Relaxed surfaces of GeO (Pca21)

Miller indices refer to the conventional cell with roughly a = 5.1 Å, b = 5.0 Å, c = 5.0 Å. A slab's termination, or an adsorbate's site, needn't be the most stable one. Unless it was free, the lattice is the bulk crystal's, which may come from another functional.

A (010) slab (12 Ge and 12 O atoms), relaxed in r2SCAN+rVV10:
24
Lattice="4.7533 0 0 0 5.078 0 0 0 26.7622" pbc="T T F"
Ge 2.401 2.745 6.94
Ge 0.025 4.872 6.94
O 4.155 3.157 7.608
O 1.779 4.46 7.608
O 4.158 0.621 8.587
O 1.781 1.918 8.587
Ge 2.407 0.205 9.255
Ge 0.03 2.334 9.255
Ge 2.412 2.736 12.225
Ge 0.035 4.881 12.225
O 4.16 3.168 12.888
O 1.783 4.449 12.888
O 4.16 0.629 13.874
O 1.783 1.91 13.874
Ge 2.412 0.197 14.537
Ge 0.035 2.342 14.537
Ge 2.407 2.744 17.508
Ge 0.03 4.873 17.508
O 4.158 3.16 18.175
O 1.781 4.457 18.175
O 4.155 0.618 19.155
O 1.779 1.921 19.155
Ge 2.401 0.206 19.822
Ge 0.025 2.333 19.822

A (010) slab (16 Ge and 16 O atoms), relaxed in r2SCAN+rVV10 with the first 12 atoms held:
32
Lattice="4.7533 0 0 0 5.078 0 0 0 32.0377" pbc="T T F"
O 4.156 3.168 12.887
O 1.78 4.449 12.887
O 4.156 0.629 13.875
O 1.78 1.91 13.875
Ge 2.408 0.197 14.537
Ge 0.031 2.342 14.537
Ge 2.408 2.736 17.501
Ge 0.031 4.881 17.501
O 4.156 3.168 18.163
O 1.78 4.449 18.163
O 4.156 0.629 19.15
O 1.78 1.91 19.15
Ge 2.403 2.743 6.942
Ge 0.027 4.874 6.942
O 4.158 3.159 7.61
O 1.781 4.458 7.61
O 4.159 0.623 8.588
O 1.782 1.916 8.588
Ge 2.409 0.202 9.256
Ge 0.032 2.337 9.256
Ge 2.408 2.735 12.225
Ge 0.031 4.882 12.225
Ge 2.408 0.196 19.812
Ge 0.031 2.343 19.812
Ge 2.409 2.741 22.782
Ge 0.032 4.876 22.782
O 4.159 3.162 23.45
O 1.782 4.455 23.45
O 4.158 0.62 24.427
O 1.781 1.919 24.427
Ge 2.403 0.204 25.095
Ge 0.027 2.335 25.095
